Relaxed structures from a DFT study of Si on Al's site at the threading mixed (a+c) dislocation in AlN (P63mc)

They can include metastable forms and reference structures, such as a clean host or a free molecule. Learned potentials proposed many of the starting structures, and made any amorphous part.

The defect in the dipole's cell (Al335N336Si, net moment 1 μB), relaxed in r2SCAN:
672
Lattice="18.421 -18.8895 1.8583 18.7425 18.8895 -2.6399 0 0 9.9566" pbc="T T T"
N 22.89 11.658 -1.554
N 16.706 11.739 -1.479
Al 27.488 7.241 -1.414
N 19.827 11.699 -1.435
N 15.299 14.49 -1.378
Al 25.936 9.858 -1.275
N 18.457 14.419 -1.258
N 21.546 14.378 -1.29
Al 26.07 4.58 -1.051
Al 24.436 7.211 -1.085
Al 13.5 9.941 -1.148
Al 15.113 7.203 -0.999
Al 22.873 9.875 -1.007
Al 24.456 12.523 -1.027
N 17.294 17.15 -0.975
N 20.376 17.098 -0.984
Al 18.262 7.214 -0.888
Al 21.369 7.203 -0.915
Al 16.655 9.919 -0.946
Al 19.785 9.897 -0.899
Al 15.139 12.65 -0.941
Al 27.884 2.017 -0.773
Al 16.839 4.515 -0.797
Al 19.963 4.519 -0.77
Al 23.041 4.52 -0.844
Al 18.295 12.601 -0.804
Al 21.4 12.572 -0.831
Al 24.845 1.848 -0.672
Al 34.46 0.998 -0.647
Al 31.325 1.362 -0.596
Al 18.685 1.819 -0.576
Al 21.772 1.819 -0.6
Al 16.941 15.331 -0.614
Al 20.055 15.284 -0.587
Al 29.592 -0.513 -0.534
Al 23.596 -0.881 -0.376
Al 26.67 -0.81 -0.385
Al 18.889 18.01 -0.285
N 31.831 4.729 -0.24
Al 25.463 -3.568 -0.098
Al 9.436 0.452 -0.073
Al 33.388 3.714 -0.073
N 30.387 -4.294 -0.011
N 7.091 4.413 -0.014
Al 28.651 -3.466 0.125
Al 6.543 0.776 0.051
Al 3.482 0.867 0.057
Al 27.194 -6.249 0.196
Al 13.181 -3.68 0.235
N 29.013 4.687 0.315
N 8.837 7.099 0.308
Al 5.423 3.536 0.387
N 10.375 4.269 0.483
N 27.441 7.259 0.468
N 10.41 9.916 0.466
Al 30.358 -6.133 0.555
N 8.714 -4.666 0.628
Al 8.617 3.432 0.602
Si 30.499 3.89 0.636
N 25.896 9.886 0.61
Al 11.768 -6.369 0.708
Al 7.195 6.206 0.704
N 11.967 7.115 0.658
N 7.17 -7.274 0.786
N 26.071 4.562 0.83
N 24.418 7.212 0.802
N 13.522 9.943 0.769
N 32.637 -1.622 0.894
Al 29.027 6.444 0.895
N 15.129 7.191 0.914
N 22.85 9.889 0.885
N 24.407 12.562 0.861
Al 10.256 -9.015 0.974
Al 10.269 -3.875 0.995
N 13.681 4.409 0.966
N 23.055 4.508 1.049
Al 10.364 6.123 1.047
N 18.272 7.208 1.016
N 21.369 7.201 0.981
Al 27.47 9.018 1.038
N 16.665 9.923 0.962
N 19.779 9.905 1.001
N 15.155 12.667 0.969
Al 32.228 -3.432 1.083
N 27.952 1.957 1.11
N 16.86 4.494 1.111
N 19.982 4.505 1.131
N 18.283 12.62 1.099
N 21.368 12.597 1.065
Al 8.741 -6.413 1.198
N 5.813 -4.575 1.159
N 24.879 1.825 1.227
Al 11.94 8.971 1.201
N 29.555 -0.563 1.341
N 34.51 1.026 1.252
N 31.485 1.247 1.307
N 12.502 1.61 1.331
N 15.611 1.762 1.317
N 18.708 1.8 1.327
N 21.798 1.802 1.301
Al 25.987 6.35 1.305
N 20.007 15.319 1.314
N 16.902 15.355 1.292
Al 27.631 3.742 1.389
Al 13.559 6.257 1.42
Al 24.408 8.987 1.366
Al 13.519 11.782 1.364
N 7.787 -1.969 1.494
N 20.532 -0.908 1.538
N 23.614 -0.9 1.524
N 26.672 -0.839 1.509
Al 12.164 3.438 1.544
Al 22.932 6.307 1.541
Al 15.078 9.021 1.46
Al 21.331 8.991 1.549
Al 22.905 11.654 1.534
N 4.715 -1.836 1.598
N 11.319 -1.331 1.633
N 14.356 -0.995 1.637
N 17.446 -0.918 1.573
Al 34.249 -0.806 1.59
Al 24.626 3.634 1.639
Al 16.717 6.314 1.597
Al 19.843 6.311 1.633
Al 18.222 9.013 1.579
Al 16.691 11.725 1.591
Al 19.824 11.688 1.644
N 18.843 18.051 1.614
N 22.314 -14.389 1.711
N 19.192 -14.338 1.726
Al 7.375 -3.75 1.723
N 22.353 -3.619 1.743
Al 15.326 3.582 1.719
Al 15.257 14.452 1.685
N 19.252 -3.613 1.761
N 25.486 -3.594 1.81
Al 31.319 -0.572 1.765
N 9.411 0.483 1.79
Al 18.457 3.614 1.777
Al 21.557 3.611 1.753
N 33.4 3.766 1.781
Al 18.432 14.393 1.815
Al 21.532 14.357 1.793
Al 18.82 -17.976 1.939
N 16.122 -14.263 1.885
N 20.93 -11.686 1.875
N 24.079 -11.737 1.935
N 22.552 -9.019 1.941
N 20.945 -6.316 1.883
N 24.071 -6.321 1.925
N 16.18 -3.632 1.868
N 6.553 0.816 1.941
Al 23.382 0.918 1.941
Al 26.486 0.994 1.873
Al 29.613 1.352 1.865
N 17.833 -11.642 1.975
N 19.433 -8.99 1.964
N 17.849 -6.305 1.966
Al 4.382 -3.645 1.972
N 28.669 -3.482 2.023
Al 14.13 0.834 2.012
N 3.504 0.895 1.955
Al 17.203 0.898 1.994
Al 20.29 0.907 1.978
Al 33.047 1.97 2.029
N 16.349 -8.972 2.134
N 25.697 -9.028 2.064
N 27.221 -6.264 2.107
N 13.155 -3.756 2.103
Al 17.27 17.119 2.094
Al 20.349 17.072 2.091
Al 20.72 -15.297 2.211
N 14.77 -11.592 2.248
N 14.784 -6.336 2.188
Al 19.025 -1.801 2.214
Al 22.111 -1.8 2.19
Al 25.203 -1.763 2.202
Al 28.292 -1.637 2.2
Al 11.171 0.522 2.177
Al 17.643 -15.255 2.29
Al 15.953 -1.822 2.286
Al 9.483 -1.487 2.331
Al 6.334 -1.019 2.274
Al 3.229 -0.926 2.327
N 5.447 3.571 2.294
N 30.438 3.784 2.334
Al 22.472 -12.618 2.426
Al 20.823 -4.506 2.384
Al 23.944 -4.497 2.409
Al 12.901 -1.966 2.396
Al 19.37 -12.581 2.452
Al 20.986 -9.902 2.516
N 13.273 -8.962 2.451
Al 19.411 -7.197 2.53
Al 22.512 -7.211 2.502
N 30.408 -6.139 2.476
Al 17.748 -4.503 2.458
N 8.63 3.435 2.492
Al 16.314 -12.53 2.643
Al 17.904 -9.876 2.622
Al 24.108 -9.931 2.562
Al 25.652 -7.196 2.61
N 11.717 -6.338 2.588
Al 27.121 -4.416 2.56
Al 8.186 1.592 2.648
N 7.224 6.225 2.614
N 11.724 -11.569 2.667
Al 16.351 -7.196 2.696
Al 14.723 -4.546 2.656
Al 5.103 1.741 2.652
Al 2.019 1.8 2.654
Al 27.249 -9.947 2.757
N 10.143 -3.659 2.766
Al 31.987 4.618 2.76
N 28.974 6.366 2.77
Al 14.847 -9.841 2.883
N 10.203 -8.985 2.856
Al 28.802 -7.121 2.871
N 27.428 8.983 2.922
Al 13.3 -7.198 3.012
N 32.167 -3.447 2.966
Al 7.096 4.374 3.048
N 10.42 6.124 2.969
Al 13.296 -12.429 3.059
N 8.685 -6.358 3.078
Al 11.704 -4.549 3.102
Al 30.43 -4.302 3.073
N 11.975 8.96 3.118
N 27.553 3.684 3.249
N 25.938 6.314 3.191
Al 11.79 -9.83 3.267
N 13.586 6.242 3.331
N 24.372 8.969 3.256
N 13.544 11.791 3.281
Al 10.261 -7.239 3.449
N 12.145 3.449 3.436
Al 29.129 4.62 3.439
N 22.894 6.282 3.436
Al 8.808 7.088 3.368
N 15.095 9.019 3.371
N 21.313 8.984 3.445
N 22.889 11.659 3.424
N 34.211 -0.768 3.486
N 24.568 3.595 3.531
N 16.714 6.3 3.503
N 19.82 6.295 3.533
N 18.22 9.013 3.483
Al 10.382 9.912 3.528
N 16.703 11.746 3.5
N 19.825 11.701 3.544
N 7.276 -3.664 3.589
N 31.276 -0.571 3.642
N 15.305 3.561 3.626
Al 10.422 4.297 3.569
Al 27.494 7.237 3.568
N 15.29 14.512 3.604
Al 8.831 -4.621 3.746
N 18.424 3.588 3.681
N 21.512 3.58 3.652
Al 11.95 7.126 3.718
Al 25.938 9.857 3.704
N 18.454 14.425 3.721
N 21.545 14.38 3.688
N 18.848 -17.948 3.839
N 23.334 0.88 3.842
N 26.437 0.954 3.775
N 29.55 1.34 3.767
Al 13.5 9.944 3.83
Al 7.215 -7.254 3.884
N 4.316 -3.6 3.865
N 14.104 0.8 3.908
N 17.167 0.865 3.893
N 20.247 0.873 3.879
N 33.023 2.039 3.907
Al 26.085 4.582 3.929
Al 24.439 7.21 3.893
Al 32.632 -1.667 3.982
Al 13.659 4.453 4.027
Al 15.114 7.204 3.979
Al 16.654 9.923 4.032
Al 22.874 9.875 3.972
Al 24.456 12.523 3.952
Al 15.135 12.66 4.038
N 20.374 17.101 3.994
N 17.289 17.163 4
N 20.742 -15.27 4.113
N 18.984 -1.835 4.113
N 22.072 -1.833 4.092
N 25.168 -1.801 4.105
N 28.248 -1.688 4.095
N 11.153 0.553 4.053
Al 23.046 4.52 4.133
Al 18.262 7.215 4.091
Al 21.37 7.203 4.063
Al 19.785 9.898 4.08
Al 21.399 12.572 4.147
N 17.665 -15.227 4.185
N 15.911 -1.862 4.182
N 9.425 -1.382 4.234
N 6.276 -0.965 4.177
N 3.175 -0.88 4.228
Al 27.905 2.029 4.189
Al 16.839 4.515 4.181
Al 19.965 4.519 4.208
Al 18.294 12.604 4.175
N 19.372 -12.561 4.349
N 22.485 -12.595 4.329
Al 5.825 -4.596 4.257
N 20.793 -4.528 4.285
N 23.927 -4.519 4.317
N 12.881 -2.022 4.275
Al 34.479 0.977 4.334
Al 31.403 1.222 4.272
Al 24.855 1.85 4.303
N 20.98 -9.894 4.416
N 19.385 -7.206 4.427
N 22.503 -7.218 4.406
N 17.705 -4.531 4.352
Al 29.572 -0.499 4.45
Al 12.503 1.675 4.401
Al 15.594 1.792 4.391
Al 18.687 1.819 4.402
Al 21.775 1.819 4.378
Al 16.941 15.341 4.366
Al 20.056 15.286 4.392
N 16.302 -12.512 4.529
N 17.882 -9.869 4.515
N 24.118 -9.925 4.469
N 25.662 -7.208 4.523
N 14.661 -4.583 4.54
N 27.118 -4.448 4.476
N 8.135 1.654 4.539
Al 17.364 -17.042 4.566
N 16.307 -7.211 4.586
Al 7.734 -2.042 4.593
Al 17.429 -0.894 4.65
Al 20.512 -0.89 4.615
Al 23.594 -0.879 4.603
Al 26.663 -0.803 4.595
N 1.973 1.843 4.554
N 5.061 1.788 4.552
N 31.84 4.644 4.634
N 27.276 -9.957 4.674
Al 4.684 -1.868 4.675
Al 11.289 -1.212 4.728
Al 14.342 -0.953 4.713
Al 18.888 18.012 4.696
Al 19.241 -14.373 4.807
Al 22.34 -14.418 4.784
N 14.807 -9.854 4.77
N 28.834 -7.139 4.789
Al 19.239 -3.595 4.839
Al 22.334 -3.6 4.816
N 13.265 -12.477 4.925
N 13.243 -7.23 4.897
Al 25.462 -3.565 4.88
Al 9.436 0.452 4.905
Al 33.399 3.693 4.868
Al 16.217 -14.313 4.977
Al 20.947 -11.699 4.953
Al 24.075 -11.748 5.003
Al 19.445 -8.988 5.045
Al 22.548 -9.016 5.015
Al 20.938 -6.303 4.961
Al 24.054 -6.306 4.997
N 11.62 -4.63 4.971
N 30.383 -4.288 4.963
Al 16.179 -3.606 4.953
Al 6.543 0.777 5.029
Al 3.483 0.866 5.035
N 7.092 4.413 4.964
Al 17.873 -11.658 5.061
N 11.744 -9.869 5.149
Al 25.678 -9.027 5.132
Al 17.855 -6.292 5.05
Al 28.649 -3.464 5.1
Al 16.377 -8.972 5.225
Al 27.194 -6.246 5.175
Al 13.18 -3.681 5.214
N 10.205 -7.275 5.329
Al 14.804 -6.317 5.283
N 29.02 4.607 5.308
N 8.837 7.099 5.286
Al 14.837 -11.619 5.352
Al 5.425 3.536 5.365
N 27.452 7.24 5.446
N 10.41 9.917 5.444
Al 13.317 -8.978 5.547
Al 30.358 -6.127 5.532
N 10.375 4.268 5.462
N 8.714 -4.665 5.607
Al 8.617 3.433 5.58
N 11.968 7.115 5.636
N 25.902 9.878 5.589
Al 11.768 -6.369 5.688
Al 30.58 3.783 5.735
Al 7.195 6.207 5.682
N 13.523 9.944 5.747
Al 11.8 -11.614 5.775
N 7.17 -7.275 5.765
N 26.067 4.555 5.81
N 24.421 7.209 5.78
N 24.41 12.559 5.839
N 32.634 -1.577 5.89
N 13.681 4.41 5.944
Al 29.031 6.378 5.858
N 15.129 7.192 5.892
N 16.664 9.925 5.94
N 22.852 9.888 5.864
N 15.154 12.673 5.946
Al 10.258 -9.016 5.955
Al 10.269 -3.874 5.975
N 23.053 4.507 6.026
Al 10.364 6.123 6.025
N 18.272 7.208 5.994
N 21.37 7.201 5.959
Al 27.477 9.001 6.014
N 19.779 9.906 5.98
N 21.369 12.597 6.043
N 5.812 -4.574 6.138
Al 32.225 -3.402 6.082
N 27.935 1.941 6.078
N 16.86 4.494 6.089
N 19.981 4.505 6.109
N 18.282 12.623 6.077
Al 8.741 -6.413 6.178
N 34.468 1.045 6.244
N 31.376 1.439 6.17
N 24.875 1.822 6.203
Al 11.94 8.972 6.179
N 29.56 -0.554 6.319
N 12.502 1.609 6.309
N 15.61 1.761 6.295
N 18.708 1.8 6.305
N 21.797 1.801 6.279
Al 25.99 6.343 6.283
Al 24.41 8.985 6.344
Al 13.519 11.783 6.341
N 20.008 15.321 6.293
N 16.902 15.364 6.271
Al 27.633 3.73 6.361
Al 13.559 6.257 6.399
Al 15.078 9.022 6.438
N 17.315 -16.998 6.467
N 7.787 -1.968 6.473
N 20.532 -0.909 6.516
N 23.614 -0.901 6.503
N 26.675 -0.842 6.491
Al 12.164 3.438 6.522
Al 22.933 6.305 6.519
Al 21.332 8.99 6.527
Al 22.906 11.653 6.512
N 4.714 -1.835 6.576
N 11.318 -1.333 6.611
N 14.355 -0.996 6.616
N 17.445 -0.919 6.551
Al 34.253 -0.793 6.587
Al 24.623 3.63 6.616
Al 16.717 6.314 6.576
Al 19.843 6.311 6.611
Al 18.222 9.013 6.557
Al 16.69 11.727 6.568
Al 19.824 11.689 6.622
N 18.845 18.054 6.594
N 22.316 -14.389 6.689
N 19.198 -14.34 6.704
Al 7.375 -3.749 6.701
N 19.251 -3.615 6.739
N 22.353 -3.619 6.721
Al 31.319 -0.498 6.733
Al 15.326 3.582 6.697
Al 21.556 3.611 6.731
N 33.365 3.799 6.745
Al 15.257 14.46 6.666
N 16.179 -3.634 6.847
N 25.485 -3.595 6.788
N 9.411 0.484 6.768
Al 18.457 3.613 6.755
Al 18.432 14.396 6.793
Al 21.532 14.357 6.771
Al 18.826 -17.981 6.918
N 16.143 -14.272 6.862
N 20.93 -11.686 6.853
N 24.079 -11.737 6.913
N 19.432 -8.991 6.942
N 22.552 -9.02 6.919
N 17.847 -6.308 6.945
N 20.945 -6.317 6.861
N 24.071 -6.322 6.903
N 6.552 0.817 6.919
N 3.5 0.896 6.934
Al 23.379 0.916 6.92
Al 26.472 0.989 6.858
Al 29.539 1.319 6.883
N 17.833 -11.645 6.953
N 25.697 -9.028 7.043
Al 4.381 -3.645 6.951
N 28.669 -3.482 6.997
Al 14.13 0.834 6.99
Al 17.203 0.898 6.972
Al 20.289 0.906 6.956
Al 32.999 2.018 7.021
N 16.344 -8.98 7.114
N 27.221 -6.263 7.085
N 13.155 -3.759 7.081
Al 17.272 17.125 7.08
Al 20.35 17.073 7.071
Al 20.723 -15.298 7.19
N 14.766 -11.615 7.235
N 14.782 -6.34 7.167
Al 19.025 -1.802 7.192
Al 22.111 -1.801 7.169
Al 25.203 -1.766 7.183
Al 28.296 -1.641 7.183
Al 11.171 0.522 7.155
Al 17.654 -15.262 7.272
Al 15.952 -1.823 7.264
Al 9.481 -1.484 7.309
Al 6.333 -1.019 7.253
Al 3.228 -0.925 7.306
N 5.446 3.572 7.273
Al 19.372 -12.582 7.43
Al 22.472 -12.618 7.405
N 13.27 -8.973 7.429
Al 17.747 -4.505 7.437
Al 20.823 -4.506 7.363
Al 23.943 -4.498 7.388
Al 12.9 -1.968 7.374
Al 20.985 -9.902 7.495
Al 24.107 -9.931 7.54
Al 19.41 -7.198 7.508
Al 22.512 -7.211 7.48
N 30.408 -6.136 7.455
Al 27.121 -4.416 7.538
N 8.63 3.435 7.47
N 30.432 3.731 7.513
Al 16.319 -12.54 7.624
Al 17.903 -9.879 7.601
Al 25.652 -7.196 7.588
N 11.718 -6.343 7.566
Al 14.722 -4.549 7.635
Al 8.185 1.592 7.626
Al 5.101 1.741 7.631
Al 2.014 1.801 7.633
N 7.223 6.225 7.592
N 11.734 -11.603 7.651
Al 27.249 -9.947 7.735
Al 16.348 -7.201 7.675
N 10.144 -3.663 7.747
N 28.96 6.37 7.74
N 10.21 -8.998 7.835
Al 28.803 -7.12 7.848
Al 31.958 4.627 7.811
Al 14.841 -9.858 7.862
N 10.419 6.124 7.948
N 27.426 8.985 7.899
Al 13.292 -12.515 8.011
Al 13.299 -7.207 7.991
N 32.162 -3.429 7.955
Al 7.095 4.374 8.027
N 8.688 -6.364 8.056
Al 11.704 -4.553 8.081
Al 30.43 -4.302 8.054
N 11.974 8.959 8.096
Al 11.793 -9.857 8.246
N 27.532 3.671 8.235
N 25.934 6.313 8.17
N 24.372 8.969 8.234
N 13.586 6.242 8.309
Al 8.808 7.087 8.347
N 15.095 9.018 8.349
N 13.545 11.787 8.258
Al 10.264 -7.248 8.426
N 12.144 3.448 8.414
Al 29.089 4.628 8.399
N 22.892 6.281 8.414
N 21.313 8.983 8.423
N 34.222 -0.752 8.475
N 24.557 3.591 8.51
Al 10.422 4.297 8.547
N 16.714 6.3 8.481
N 19.819 6.294 8.511
N 18.221 9.011 8.461
Al 10.382 9.91 8.506
N 7.277 -3.666 8.567
N 31.314 -0.473 8.597
N 15.304 3.561 8.604
N 21.508 3.58 8.63
Al 8.831 -4.626 8.724
N 29.477 1.262 8.748
N 18.423 3.588 8.659
Al 11.95 7.125 8.696
N 18.836 -17.945 8.82
N 4.316 -3.601 8.843
N 23.327 0.878 8.821
N 26.417 0.947 8.76
Al 7.218 -7.26 8.861
N 14.103 0.8 8.886
N 17.167 0.865 8.871
N 20.244 0.872 8.857
N 32.992 2.086 8.906
Al 32.623 -1.626 8.956
N 11.152 0.553 9.031
Al 13.658 4.452 9.005
N 20.737 -15.269 9.092
N 18.984 -1.835 9.091
N 22.073 -1.834 9.07
N 25.17 -1.805 9.084
N 28.259 -1.707 9.077
N 17.653 -15.224 9.167
Al 5.826 -4.598 9.234
N 15.911 -1.862 9.161
N 9.425 -1.382 9.212
N 6.277 -0.966 9.155
N 3.176 -0.88 9.206
N 19.37 -12.56 9.327
N 22.484 -12.595 9.307
N 17.705 -4.532 9.33
N 20.793 -4.528 9.263
N 23.927 -4.521 9.296
N 12.882 -2.021 9.253
N 20.98 -9.894 9.394
N 24.118 -9.925 9.448
N 19.385 -7.206 9.405
N 22.503 -7.218 9.384
Al 12.503 1.675 9.379
Al 15.594 1.792 9.369
Al 17.349 -17.036 9.549
N 16.302 -12.51 9.509
N 17.882 -9.87 9.493
N 25.661 -7.21 9.501
N 14.662 -4.583 9.519
N 27.119 -4.452 9.455
N 8.135 1.654 9.517
N 1.971 1.844 9.532
N 5.06 1.788 9.53
N 16.307 -7.211 9.564
Al 7.735 -2.043 9.571
Al 17.429 -0.894 9.628
Al 20.512 -0.89 9.593
N 27.276 -9.957 9.652
N 14.805 -9.854 9.747
Al 4.684 -1.869 9.654
Al 11.289 -1.212 9.706
Al 14.342 -0.952 9.691
Al 19.234 -14.372 9.786
Al 22.337 -14.418 9.763
N 28.834 -7.141 9.767
Al 19.239 -3.596 9.817
Al 22.334 -3.601 9.795
N 13.256 -12.496 9.899
Al 20.946 -11.699 9.931
N 13.243 -7.23 9.875
Al 20.938 -6.304 9.939
N 11.621 -4.631 9.95
Al 16.179 -3.606 9.931
Al 16.195 -14.308 9.952
Al 17.871 -11.657 10.04
Al 24.074 -11.749 9.982
Al 19.445 -8.988 10.023
Al 22.547 -9.017 9.994
Al 17.855 -6.292 10.028
Al 24.054 -6.307 9.976
N 11.745 -9.87 10.126
Al 25.678 -9.028 10.11
Al 16.375 -8.973 10.201
Al 14.827 -11.621 10.318
N 10.206 -7.275 10.306
Al 14.804 -6.317 10.26
Al 13.315 -8.978 10.524
Al 11.788 -11.616 10.742
N 17.308 -16.989 11.444
